Relaxed surfaces of MgSiF6 (R-3)

Miller indices refer to the conventional cell with roughly a = 5.1 Å, c = 12.8 Å. A slab's termination, or an adsorbate's site, needn't be the most stable one. Unless it was free, the lattice is the bulk crystal's, which may come from another functional.

A (01-12) slab (18 F, 3 Mg and 3 Si atoms), relaxed in r2SCAN:
24
Lattice="4.9345 0 0 0 5.1076 0 0 0 24.6621" pbc="T T F"
F 4.525 0.106 7.132
F 1.006 1.552 8.418
F 1.379 4.28 8.432
Si 0.023 0.179 8.684
Mg 2.463 2.743 8.894
F 3.633 1.203 9.052
F 4.012 3.904 9.063
F 0.443 0.254 10.353
F 1.945 2.814 10.739
F 3.8 1.923 11.956
F 3.375 4.275 11.976
Mg 0 0.34 12.331
Si 2.467 2.894 12.331
F 1.56 1.513 12.686
F 1.135 3.865 12.706
F 2.99 2.974 13.923
F 4.492 0.427 14.309
F 0.922 1.884 15.599
F 1.302 4.585 15.61
Mg 2.471 3.046 15.768
Si 4.912 0.502 15.978
F 3.556 1.509 16.23
F 3.928 4.237 16.244
F 0.409 0.575 17.53
